Relaxed point defects in Cd2Ba7Te8 (R-3m)

Each is one defect in a periodic cell, named by the atoms that it adds and removes. Nearby atoms may have rearranged, and its site needn't be the most stable one. Unless it was free, the lattice is the bulk crystal's, which may come from another functional.

One Cd vacancy (Ba28Cd7Te32), relaxed in r2SCAN+rVV10:
67
Lattice="-9.7479 -5.628 8.5079 0 11.2559 8.5079 -19.4958 11.2559 8.5079" pbc="T T T"
Ba -2.383 1.375 4.055
Ba -7.317 1.431 4.252
Ba -9.748 5.628 4.258
Ba -4.899 5.62 4.251
Te -4.837 -0.011 6.226
Te -2.409 4.195 6.225
Te -7.33 4.232 6.326
Te -9.748 0.043 6.413
Te -14.585 8.421 6.413
Te -4.912 8.42 6.412
Cd -4.83 2.789 7.198
Ba -12.21 -1.303 8.547
Ba -7.286 -1.303 8.548
Ba -9.748 2.844 8.54
Ba -16.982 6.961 8.547
Ba -12.158 7.02 8.54
Ba -7.337 7.02 8.54
Ba -2.515 6.961 8.547
Ba -14.519 11.226 8.548
Ba -4.977 11.225 8.547
Cd -14.613 2.819 9.798
Cd -9.748 11.248 9.798
Te -9.748 -2.688 10.559
Te -16.95 9.786 10.559
Te -2.548 9.785 10.559
Te -17.088 1.39 10.699
Te -9.748 5.628 10.713
Te -9.748 14.104 10.7
Te -12.168 1.462 10.781
Te -14.566 5.615 10.781
Te -12.146 9.807 10.781
Te -7.35 9.807 10.781
Ba -19.497 8.505 12.563
Ba -17.113 12.632 12.563
Ba -9.748 -0.017 12.738
Ba -14.636 8.45 12.738
Ba -4.86 8.45 12.738
Ba -21.915 4.204 12.76
Ba -17.078 4.203 12.759
Ba -12.179 12.688 12.76
Ba -14.597 16.877 12.76
Ba -12.194 4.216 12.852
Ba -9.748 8.453 12.852
Te -21.924 7.072 14.734
Te -17.068 7.072 14.733
Te -14.659 11.245 14.734
Te -17.087 15.451 14.734
Te -19.496 2.792 14.834
Te -19.496 11.256 14.815
Te -12.166 15.488 14.834
Te -26.873 6.997 15.037
Te -12.119 6.996 15.038
Te -19.496 19.774 15.038
Cd -19.495 5.678 15.706
Cd -14.668 14.043 15.706
Cd -9.747 5.628 15.797
Ba -21.908 9.863 16.957
Ba -17.085 9.863 16.957
Ba -19.496 14.04 16.957
Cd -24.377 14.074 18.306
Te -24.326 8.467 19.087
Te -14.665 8.467 19.087
Te -19.496 16.834 19.087
Te -21.903 12.646 19.208
Te -26.824 12.718 19.289
Te -24.426 16.871 19.289
Ba -26.798 15.471 21.36
